Relaxed structures: Fm-3m ZrB12(100) on R-3m HgIn(01-12)

4 cells of ZrB12(100) on 6 of HgIn(01-12), with [001] along [2-1-10]; the film is strained by −0.7% and −2.2% in the plane and +0.8% along its normal. The learned potential PET-MAD placed the film on the substrate, for up to three pairs of terminations. DFT then relaxed up to 6 Å on each side of the interface, with the rest of the substrate held and the rest of the film rigid, and the same atoms of each slab alone.

The interface (144 B, 30 Hg, 30 In and 12 Zr atoms), relaxed in r2SCAN+rVV10:
216
Lattice="7.3399 0 0 0 14.4483 0 0 0 38.4" pbc="T T F"
Hg 0.014 4.582 7.376
Hg 3.684 4.582 7.376
Hg 0.014 9.398 7.376
Hg 3.684 9.398 7.376
Hg 0.014 14.214 7.376
Hg 3.684 14.214 7.376
In 1.849 2.176 7.696
In 5.519 2.176 7.696
In 1.849 6.992 7.696
In 5.519 6.992 7.696
In 1.849 11.809 7.696
In 5.519 11.809 7.696
Hg 1.824 0.672 10.339
Hg 5.494 0.672 10.339
Hg 1.824 5.488 10.339
Hg 5.494 5.488 10.339
Hg 1.824 10.304 10.339
Hg 5.494 10.304 10.339
In 3.664 3.109 10.425
In 7.334 3.109 10.425
In 3.664 7.925 10.425
In 7.334 7.925 10.425
In 3.664 12.741 10.425
In 7.334 12.741 10.425
Hg 0 2.019 13.183
Hg 3.67 2.019 13.183
In 1.835 4.428 13.183
In 5.505 4.428 13.183
Hg 0 6.836 13.183
Hg 3.67 6.836 13.183
In 1.835 9.244 13.183
In 5.505 9.244 13.183
Hg 0 11.652 13.183
Hg 3.67 11.652 13.183
In 1.835 14.06 13.183
In 5.505 14.06 13.183
Hg 2.157 12.071 15.591
In 2.811 0.886 15.771
In 7.169 5.406 15.83
Hg 5.501 7.903 15.871
Hg 1.497 8.417 15.941
In 6.856 1.611 16.035
Hg 5.211 13.013 15.97
Hg 4.652 3.509 16.118
In 3.209 6.037 16.18
In 6.971 10.684 16.17
In 3.909 10.223 16.895
Hg 1.667 3.473 17.09
Hg 0.734 13.767 17.364
Hg 4.558 0.597 18.031
Hg 6.546 5.095 18.701
In 0.912 7.468 18.655
In 5.101 7.863 19.03
Hg 3.195 5.689 19.132
Hg 6.894 10.279 19.067
In 6.325 2.323 19.503
In 2.715 2.425 19.529
Hg 2.748 9.705 19.479
In 2.691 13.216 19.469
In 6.316 13.268 19.547
B 6.029 4.266 20.853
B 6.81 7.879 20.91
B 6.016 11.393 20.932
B 2.332 0.605 20.96
B 6.821 0.605 20.998
B 3.154 4.244 20.976
B 2.321 7.846 21.007
B 3.135 11.457 20.955
B 4.591 5.092 21.147
B 0.896 7.006 21.131
B 0.904 1.486 21.172
B 4.582 3.359 21.152
B 0.887 8.743 21.181
B 4.578 10.597 21.17
B 4.584 12.316 21.161
B 0.906 14.202 21.192
B 3.621 0.621 22.033
B 1.838 4.241 22.001
B 7.291 4.24 21.973
B 3.634 7.841 22.022
B 5.52 7.853 21.997
B 1.852 11.475 22.038
B 7.283 11.471 22.037
B 5.524 0.621 22.054
B 0.89 5.669 22.21
B 4.587 6.413 22.246
B 4.576 2.048 22.269
B 0.894 2.816 22.263
B 4.577 9.281 22.264
B 0.897 10.053 22.266
B 0.898 12.889 22.293
B 4.569 13.643 22.265
B 3.311 1.836 23.45
B 2.151 3.048 23.444
B 6.976 3.057 23.439
B 2.141 5.447 23.433
B 6.989 5.44 23.425
B 3.32 6.645 23.44
B 5.838 6.659 23.435
B 3.314 9.047 23.445
B 5.835 9.045 23.444
B 5.826 1.838 23.457
B 2.156 10.261 23.454
B 6.985 10.264 23.454
B 2.162 12.662 23.462
B 6.973 12.658 23.46
B 3.32 13.869 23.457
B 5.814 13.862 23.464
Zr 0.894 0.624 23.668
Zr 4.546 4.229 23.678
Zr 0.911 7.853 23.676
Zr 4.561 11.465 23.683
B 3.29 0.631 24.707
B 5.845 0.631 24.71
B 4.566 1.835 24.728
B 0.893 3.048 24.73
B 2.17 4.246 24.706
B 6.959 4.249 24.702
B 0.896 5.449 24.724
B 4.573 6.645 24.723
B 3.3 7.847 24.709
B 5.844 7.848 24.708
B 4.572 9.059 24.719
B 0.901 10.26 24.734
B 2.17 11.461 24.718
B 6.969 11.46 24.719
B 0.897 12.672 24.726
B 4.567 13.884 24.745
B 2.15 0.631 25.925
B 6.986 0.628 25.927
B 0.899 1.854 25.93
B 4.567 3.018 25.932
B 3.316 4.24 25.927
B 5.82 4.243 25.925
B 4.569 5.466 25.93
B 0.897 6.63 25.932
B 2.15 7.855 25.925
B 6.986 7.853 25.927
B 0.899 9.078 25.93
B 4.567 10.242 25.932
B 3.316 11.465 25.927
B 5.82 11.467 25.925
B 4.569 12.691 25.93
B 0.897 13.854 25.932
Zr 4.572 0.637 27.187
B 2.167 1.842 27.181
B 6.971 1.844 27.182
B 3.346 3.023 27.203
B 5.792 3.026 27.2
Zr 0.902 4.249 27.187
B 3.301 5.455 27.182
B 5.837 5.455 27.181
B 2.123 6.638 27.2
B 7.016 6.635 27.203
Zr 4.572 7.861 27.187
B 2.167 9.067 27.181
B 6.971 9.068 27.182
B 3.346 10.247 27.203
B 5.792 10.25 27.2
Zr 0.902 11.473 27.187
B 3.301 12.68 27.182
B 5.837 12.679 27.181
B 2.123 13.862 27.2
B 7.016 13.859 27.203
B 0.9 1.89 28.389
B 4.57 5.502 28.389
B 0.9 9.114 28.389
B 4.57 12.726 28.389
B 2.152 0.648 28.469
B 6.986 0.648 28.47
B 4.569 3.023 28.485
B 3.316 4.26 28.47
B 5.822 4.26 28.469
B 0.899 6.635 28.485
B 2.152 7.872 28.469
B 6.986 7.872 28.47
B 4.569 10.247 28.485
B 3.316 11.484 28.47
B 5.822 11.484 28.469
B 0.899 13.86 28.485
B 0.9 3.091 29.558
B 4.57 6.703 29.558
B 0.9 10.315 29.558
B 4.57 13.927 29.558
B 3.284 0.655 29.758
B 5.861 0.654 29.765
B 4.57 1.975 29.834
B 2.191 4.266 29.765
B 6.954 4.267 29.758
B 0.9 5.587 29.834
B 3.284 7.879 29.758
B 5.861 7.878 29.765
B 4.57 9.199 29.834
B 2.191 11.49 29.765
B 6.954 11.491 29.758
B 0.9 12.811 29.834
Zr 0.902 0.679 30.595
Zr 4.572 4.292 30.595
Zr 0.902 7.904 30.595
Zr 4.572 11.516 30.595
B 3.131 1.955 30.833
B 6.008 1.966 30.827
B 2.338 5.578 30.827
B 6.8 5.567 30.833
B 3.131 9.179 30.833
B 6.008 9.19 30.827
B 2.338 12.802 30.827
B 6.8 12.791 30.833
B 1.823 3.016 31.025
B 7.315 3.024 31.026
B 3.645 6.636 31.026
B 5.493 6.628 31.025
B 1.823 10.241 31.025
B 7.315 10.248 31.026
B 3.645 13.86 31.026
B 5.493 13.853 31.025

The strained slab of Fm-3m ZrB12(100) alone (144 B and 12 Zr atoms), relaxed in r2SCAN+rVV10:
156
Lattice="7.3399 0 0 0 14.4483 0 0 0 23.04" pbc="T T F"
B 2.284 0.631 6.62
B 6.849 0.63 6.62
B 0.896 1.452 6.586
B 4.566 3.412 6.614
B 3.179 4.243 6.62
B 5.953 4.243 6.62
B 4.566 5.064 6.586
B 0.896 7.024 6.614
B 2.284 7.855 6.62
B 6.849 7.855 6.62
B 0.896 8.676 6.586
B 4.566 10.636 6.614
B 3.179 11.467 6.62
B 5.953 11.467 6.62
B 4.566 12.288 6.586
B 0.896 14.248 6.614
B 3.639 0.623 7.472
B 5.493 0.623 7.471
B 1.823 4.235 7.471
B 7.309 4.235 7.472
B 3.639 7.847 7.472
B 5.493 7.847 7.471
B 1.823 11.459 7.471
B 7.309 11.459 7.472
B 4.566 2.055 7.641
B 0.896 2.804 7.626
B 0.896 5.668 7.641
B 4.566 6.416 7.626
B 4.566 9.28 7.641
B 0.896 10.028 7.626
B 0.896 12.892 7.641
B 4.566 13.64 7.626
B 3.32 1.831 8.869
B 5.812 1.83 8.87
B 2.129 3.016 8.869
B 7.003 3.016 8.869
B 2.143 5.442 8.87
B 6.99 5.442 8.869
B 3.334 6.628 8.869
B 5.799 6.628 8.869
B 3.32 9.055 8.869
B 5.812 9.054 8.87
B 2.129 10.24 8.869
B 7.003 10.24 8.869
B 2.143 12.666 8.87
B 6.99 12.667 8.869
B 3.334 13.852 8.869
B 5.799 13.852 8.869
Zr 0.896 0.607 9.17
Zr 4.566 4.219 9.17
Zr 0.896 7.831 9.17
Zr 4.566 11.443 9.17
B 3.29 0.618 10.134
B 5.842 0.617 10.134
B 2.172 4.229 10.134
B 6.96 4.23 10.134
B 3.29 7.842 10.134
B 5.842 7.841 10.134
B 2.172 11.454 10.134
B 6.96 11.454 10.134
B 4.566 1.822 10.168
B 0.896 3.037 10.181
B 0.896 5.434 10.168
B 4.566 6.649 10.181
B 4.566 9.046 10.168
B 0.896 10.261 10.181
B 0.896 12.658 10.168
B 4.566 13.873 10.181
B 2.147 0.62 11.358
B 6.984 0.617 11.359
B 0.897 1.843 11.362
B 4.565 3.006 11.364
B 3.314 4.229 11.359
B 5.817 4.231 11.358
B 4.567 5.455 11.362
B 0.895 6.619 11.364
B 2.147 7.844 11.358
B 6.984 7.841 11.359
B 0.897 9.067 11.362
B 4.565 10.23 11.364
B 3.314 11.454 11.359
B 5.817 11.456 11.358
B 4.567 12.679 11.362
B 0.895 13.843 11.364
Zr 4.57 0.626 12.62
B 2.165 1.831 12.613
B 6.968 1.832 12.614
B 3.344 3.012 12.635
B 5.79 3.015 12.632
Zr 0.9 4.238 12.62
B 3.299 5.444 12.614
B 5.835 5.443 12.613
B 2.12 6.627 12.632
B 7.013 6.624 12.635
Zr 4.57 7.85 12.62
B 2.165 9.055 12.613
B 6.968 9.056 12.614
B 3.344 10.236 12.635
B 5.79 10.239 12.632
Zr 0.9 11.462 12.62
B 3.299 12.668 12.614
B 5.835 12.668 12.613
B 7.013 13.848 12.635
B 2.12 13.851 12.632
B 0.897 1.879 13.821
B 4.567 5.491 13.821
B 0.897 9.103 13.821
B 4.567 12.715 13.821
B 2.15 0.637 13.902
B 6.984 0.636 13.903
B 4.567 3.012 13.917
B 3.314 4.249 13.903
B 5.82 4.249 13.902
B 0.897 6.624 13.917
B 2.15 7.861 13.902
B 6.984 7.861 13.903
B 4.567 10.236 13.917
B 3.314 11.473 13.903
B 5.82 11.473 13.902
B 0.897 13.848 13.917
B 0.898 3.079 14.99
B 4.568 6.691 14.99
B 0.898 10.303 14.99
B 4.568 13.916 14.99
B 3.282 0.644 15.19
B 5.859 0.643 15.197
B 2.189 4.255 15.197
B 6.952 4.256 15.19
B 3.282 7.868 15.19
B 5.859 7.867 15.197
B 2.189 11.479 15.197
B 6.952 11.48 15.19
B 4.567 1.963 15.266
B 0.897 5.575 15.266
B 4.567 9.188 15.266
B 0.897 12.8 15.266
Zr 0.9 0.668 16.027
Zr 4.57 4.28 16.027
Zr 0.9 7.892 16.027
Zr 4.57 11.504 16.027
B 3.128 1.944 16.266
B 6.006 1.954 16.259
B 2.336 5.567 16.259
B 6.798 5.556 16.266
B 3.128 9.168 16.266
B 6.006 9.179 16.259
B 2.336 12.791 16.259
B 6.798 12.78 16.266
B 1.821 3.005 16.458
B 7.313 3.012 16.458
B 3.643 6.625 16.458
B 5.491 6.617 16.458
B 1.821 10.229 16.458
B 7.313 10.237 16.458
B 3.643 13.849 16.458
B 5.491 13.841 16.458

The interface (144 B, 30 Hg, 30 In and 12 Zr atoms), relaxed in r2SCAN+rVV10:
216
Lattice="7.3399 0 0 0 14.4483 0 0 0 38.4" pbc="T T F"
Hg 0.014 4.582 7.28
Hg 3.684 4.582 7.28
Hg 0.014 9.398 7.28
Hg 3.684 9.398 7.28
Hg 0.014 14.214 7.28
Hg 3.684 14.214 7.28
In 1.849 2.176 7.601
In 5.519 2.176 7.601
In 1.849 6.992 7.601
In 5.519 6.992 7.601
In 1.849 11.809 7.601
In 5.519 11.809 7.601
Hg 1.824 0.672 10.243
Hg 5.494 0.672 10.243
Hg 1.824 5.488 10.243
Hg 5.494 5.488 10.243
Hg 1.824 10.304 10.243
Hg 5.494 10.304 10.243
In 3.664 3.109 10.329
In 7.334 3.109 10.329
In 3.664 7.925 10.329
In 7.334 7.925 10.329
In 3.664 12.741 10.329
In 7.334 12.741 10.329
Hg 0 2.019 13.088
Hg 3.67 2.019 13.088
In 1.835 4.428 13.088
In 5.505 4.428 13.088
Hg 0 6.836 13.088
Hg 3.67 6.836 13.088
In 1.835 9.244 13.088
In 5.505 9.244 13.088
Hg 0 11.652 13.088
Hg 3.67 11.652 13.088
In 1.835 14.06 13.088
In 5.505 14.06 13.088
In 0.201 0.704 15.693
Hg 1.925 3.393 15.731
In 4.012 5.708 15.776
Hg 2.099 8.082 15.763
In 0.308 10.716 15.769
Hg 5.534 12.988 15.799
Hg 5.759 8.292 15.925
Hg 5.999 3.315 15.952
In 3.804 10.571 16.011
In 3.907 1.216 16.117
Hg 2.168 13.041 16.226
In 0.195 5.913 16.373
Hg 0.397 1.659 18.454
Hg 5.069 5.107 18.529
Hg 0.965 9.599 18.48
In 6.266 11.825 18.459
In 2.477 3.667 18.579
In 2.819 7.289 18.642
Hg 4.103 13.864 18.559
In 5.747 8.248 18.921
Hg 3.739 10.476 19.018
Hg 0.524 5.606 19.348
In 1.279 13.308 19.336
In 4.858 2.091 19.378
B 3.348 3.108 21.335
B 1.94 7.103 21.312
B 6.147 8.148 21.286
B 3.294 10.729 21.295
B 0.172 11.808 21.313
B 0.032 0.013 21.383
B 2.073 0.018 21.384
B 3.3 1.272 21.362
B 6.133 1.253 21.362
B 6.085 3.165 21.371
B 2.231 4.419 21.434
B 7.229 4.46 21.4
B 0.118 7.094 21.392
B 1.97 11.781 21.37
B 3.262 8.096 21.457
B 6.182 10.819 21.483
Zr 4.699 13.033 21.515
Zr 4.792 5.846 21.56
Zr 1.051 9.448 21.71
Zr 1.044 2.243 21.81
B 4.719 0.901 22.436
B 4.733 8.133 22.372
B 4.704 10.761 22.373
B 4.716 3.497 22.464
B 2.407 5.788 22.451
B 7.082 5.775 22.542
B 5.989 9.431 22.475
B 3.458 9.456 22.49
B 2.367 13.115 22.499
B 7.064 13.113 22.476
B 1.061 4.596 22.676
B 1.047 14.272 22.743
B 3.57 2.2 22.772
B 5.873 2.198 22.761
B 1.07 6.875 22.783
B 1.049 11.994 22.785
B 4.721 4.596 23.772
B 3.499 5.846 23.757
B 5.957 5.837 23.794
B 4.732 7.101 23.766
B 2.312 9.448 23.797
B 7.13 9.436 23.789
B 4.712 11.79 23.762
B 3.487 13.048 23.766
B 5.945 13.044 23.756
B 4.717 14.283 23.763
B 1.049 0.99 23.937
B 2.336 2.216 23.925
B 7.101 2.22 23.92
B 1.05 3.452 23.914
B 1.057 8.167 23.882
B 1.049 10.717 23.89
B 7.125 0.981 25.148
B 2.303 3.466 25.141
B 7.135 3.463 25.144
B 3.496 4.635 25.068
B 5.932 4.616 25.08
B 3.503 7.058 25.066
B 5.934 7.067 25.078
B 7.123 8.249 25.104
B 2.324 8.251 25.105
B 2.317 10.64 25.11
B 7.114 10.632 25.103
B 3.499 11.829 25.07
B 5.934 11.827 25.064
B 3.507 14.265 25.074
B 5.934 14.259 25.07
B 2.311 0.979 25.151
Zr 1.031 5.811 25.242
Zr 4.717 9.442 25.221
Zr 4.721 2.22 25.265
Zr 1.054 13.071 25.25
B 1.048 0.992 26.376
B 2.297 2.22 26.384
B 7.138 2.22 26.382
B 1.049 3.449 26.378
B 4.718 4.604 26.376
B 3.468 5.832 26.382
B 5.967 5.832 26.384
B 4.719 7.061 26.378
B 1.048 8.216 26.376
B 2.297 9.444 26.384
B 7.138 9.444 26.382
B 1.049 10.673 26.378
B 4.718 11.828 26.376
B 3.468 13.056 26.382
B 5.967 13.057 26.384
B 4.719 14.285 26.378
B 4.719 1.013 27.589
B 3.451 2.22 27.6
B 5.989 2.22 27.601
B 4.719 3.424 27.585
B 1.049 4.625 27.589
B 2.318 5.832 27.601
B 7.121 5.832 27.6
B 1.049 7.036 27.585
B 4.719 8.238 27.589
B 3.451 9.444 27.6
B 5.989 9.444 27.601
B 4.719 10.648 27.585
B 1.049 11.85 27.589
B 2.318 13.056 27.601
B 7.121 13.056 27.6
B 1.049 14.26 27.585
Zr 1.05 2.219 28.635
Zr 4.72 5.831 28.635
Zr 1.05 9.443 28.635
Zr 4.72 13.055 28.635
B 3.465 1.024 28.872
B 5.973 1.025 28.873
B 3.468 3.417 28.873
B 5.968 3.418 28.873
B 2.303 4.637 28.873
B 7.135 4.636 28.872
B 2.298 7.03 28.873
B 7.138 7.029 28.873
B 3.465 8.248 28.872
B 5.973 8.249 28.873
B 3.468 10.641 28.873
B 5.968 10.643 28.873
B 2.303 11.861 28.873
B 7.135 11.861 28.872
B 2.298 14.255 28.873
B 7.138 14.253 28.873
B 1.046 0.041 30.093
B 4.718 0.785 30.087
B 4.716 3.653 30.093
B 1.048 4.397 30.087
B 1.046 7.265 30.093
B 4.718 8.009 30.087
B 4.716 10.877 30.093
B 1.048 11.621 30.087
B 3.797 2.219 30.285
B 5.642 2.221 30.285
B 0.127 5.831 30.285
B 1.972 5.833 30.285
B 3.797 9.443 30.285
B 5.642 9.445 30.285
B 0.127 13.055 30.285
B 1.972 13.057 30.285
B 1.047 1.397 31.099
B 1.053 3.043 31.091
B 4.716 5.009 31.099
B 4.723 6.656 31.091
B 1.047 8.621 31.099
B 1.053 10.268 31.091
B 4.716 12.233 31.099
B 4.723 13.88 31.091
B 2.454 2.214 31.158
B 6.986 2.221 31.16
B 3.316 5.833 31.16
B 6.124 5.826 31.158
B 2.454 9.438 31.158
B 6.986 9.445 31.16
B 6.124 13.05 31.158
B 3.316 13.057 31.16

The strained slab of Fm-3m ZrB12(100) alone (144 B and 12 Zr atoms), relaxed in r2SCAN+rVV10:
156
Lattice="7.3399 0 0 0 14.4483 0 0 0 23.04" pbc="T T F"
B 3.75 1.281 6.636
B 5.719 1.281 6.636
B 3.75 3.233 6.636
B 5.718 3.233 6.636
B 3.75 8.505 6.636
B 5.719 8.505 6.636
B 3.75 10.458 6.636
B 5.718 10.457 6.636
B 2.568 0.124 6.864
B 6.901 0.124 6.864
B 2.568 4.391 6.863
B 6.9 4.39 6.863
B 2.568 7.348 6.864
B 6.901 7.348 6.863
B 2.568 11.615 6.863
B 6.9 11.614 6.863
Zr 1.066 2.256 6.996
Zr 4.734 5.87 7.002
Zr 1.066 9.48 6.996
Zr 4.734 13.094 7.002
B 1.065 4.58 7.683
B 2.402 5.869 7.697
B 7.066 5.869 7.696
B 1.065 7.157 7.683
B 1.065 11.804 7.683
B 2.402 13.093 7.697
B 7.066 13.093 7.696
B 1.065 14.381 7.684
B 4.735 1.005 8.033
B 3.475 2.257 8.042
B 5.994 2.257 8.042
B 4.735 3.509 8.033
B 4.735 8.229 8.033
B 3.475 9.481 8.042
B 5.994 9.481 8.042
B 4.734 10.733 8.033
B 1.065 0.955 9.116
B 2.255 2.257 9.15
B 1.065 3.558 9.115
B 3.422 5.869 9.113
B 6.046 5.869 9.112
B 1.065 8.179 9.115
B 2.255 9.481 9.15
B 1.065 10.783 9.115
B 3.422 13.093 9.114
B 6.046 13.093 9.112
B 7.213 2.257 9.15
B 4.735 4.691 9.173
B 4.735 7.046 9.173
B 7.213 9.481 9.15
B 4.735 11.916 9.173
B 4.734 14.27 9.173
B 2.28 1.01 10.399
B 7.189 1.008 10.398
Zr 4.734 2.257 10.377
B 2.279 3.505 10.399
B 7.191 3.506 10.399
B 3.466 4.67 10.402
B 6.003 4.671 10.402
B 3.468 7.069 10.403
B 6.002 7.067 10.402
B 2.28 8.234 10.399
B 7.189 8.232 10.398
Zr 4.734 9.481 10.377
B 2.279 10.729 10.399
B 7.191 10.73 10.399
B 3.467 11.894 10.402
B 6.003 11.895 10.402
B 3.468 14.293 10.403
B 6.002 14.291 10.402
Zr 1.066 5.87 10.57
Zr 1.066 13.094 10.569
B 1.064 1.028 11.673
B 2.313 2.257 11.682
B 7.154 2.257 11.68
B 1.066 3.485 11.676
B 4.734 4.64 11.673
B 3.484 5.869 11.68
B 5.983 5.869 11.682
B 4.736 7.097 11.676
B 1.064 8.252 11.673
B 2.313 9.481 11.682
B 7.154 9.481 11.68
B 1.066 10.709 11.676
B 4.734 11.864 11.673
B 3.484 13.093 11.68
B 5.983 13.093 11.682
B 4.736 14.321 11.676
B 4.736 1.05 12.886
B 3.467 2.256 12.897
B 6.005 2.256 12.899
B 4.736 3.46 12.883
B 1.066 4.662 12.886
B 2.335 5.868 12.899
B 7.138 5.868 12.897
B 1.066 7.072 12.883
B 4.736 8.274 12.886
B 3.467 9.48 12.897
B 6.005 9.48 12.899
B 4.736 10.684 12.883
B 1.066 11.886 12.886
B 2.335 13.092 12.899
B 7.138 13.092 12.897
B 1.066 14.296 12.883
Zr 1.066 2.255 13.933
Zr 4.736 5.867 13.933
Zr 1.066 9.479 13.933
Zr 4.736 13.091 13.933
B 3.481 1.061 14.17
B 5.989 1.062 14.171
B 3.484 3.453 14.17
B 5.984 3.455 14.171
B 2.319 4.674 14.171
B 7.151 4.673 14.17
B 2.314 7.067 14.171
B 7.154 7.065 14.17
B 3.481 8.285 14.17
B 5.989 8.286 14.171
B 3.484 10.678 14.17
B 5.984 10.679 14.171
B 2.319 11.898 14.171
B 7.151 11.897 14.17
B 2.314 14.291 14.171
B 7.154 14.29 14.17
B 1.063 0.078 15.39
B 4.735 0.821 15.385
B 4.733 3.69 15.39
B 1.065 4.433 15.385
B 1.063 7.302 15.39
B 4.735 8.045 15.385
B 4.733 10.914 15.39
B 1.065 11.657 15.385
B 3.813 2.255 15.583
B 5.658 2.257 15.583
B 0.143 5.867 15.583
B 1.988 5.869 15.583
B 3.813 9.479 15.583
B 5.658 9.481 15.583
B 0.143 13.091 15.583
B 1.988 13.093 15.583
B 1.063 1.434 16.396
B 1.069 3.08 16.388
B 4.733 5.046 16.396
B 4.739 6.692 16.388
B 1.063 8.658 16.396
B 1.069 10.304 16.388
B 4.733 12.27 16.396
B 4.739 13.916 16.388
B 2.47 2.25 16.455
B 7.002 2.257 16.457
B 3.332 5.87 16.457
B 6.14 5.862 16.455
B 2.47 9.474 16.455
B 7.002 9.482 16.457
B 3.332 13.094 16.457
B 6.14 13.086 16.455
